Relaxed structures from a DFT study of gaseous GeH(OH)3; name: trihydroxygermane

They can include metastable forms and fragments. An ion may have rearranged or come apart. Learned potentials proposed many of the starting structures.

The neutral form of GeH(OH)3 (1 Ge, 4 H and 3 O atoms, singlet), relaxed in ωB97X-D3(BJ):
8
pbc="F F F"
Ge 0.163 -0.41 -0.189
H 0.657 -1.563 -1.053
O 1.604 0.438 0.381
H 1.436 0.976 1.16
O -0.919 0.71 -1.037
H -0.464 1.314 -1.629
O -0.813 -0.956 1.174
H -1.664 -0.509 1.194

The cation of GeH(OH)3 (1 Ge, 4 H and 3 O atoms, charge +1, doublet), relaxed in ωB97X-D3(BJ):
8
pbc="F F F"
Ge -0.02 -0.513 -0.135
H 0.36 -1.662 -1.036
O 1.373 0.62 0.177
H 1.219 1.272 0.887
O -0.497 1.066 -0.916
H -0.068 1.3 -1.76
O -0.991 -0.617 1.268
H -1.375 -1.467 1.515

The anion of GeH(OH)3 (1 Ge, 4 H and 3 O atoms, charge -1, doublet), relaxed in ωB97X-D3(BJ):
8
pbc="F F F"
Ge 0.161 -0.523 -0.438
H 0.886 -1.965 -0.721
O 1.677 0.27 0.225
H 1.421 1.189 0.348
O -0.781 1.205 -0.356
H -1.136 1.353 -1.236
O -0.828 -1.135 0.98
H -1.4 -0.393 1.199
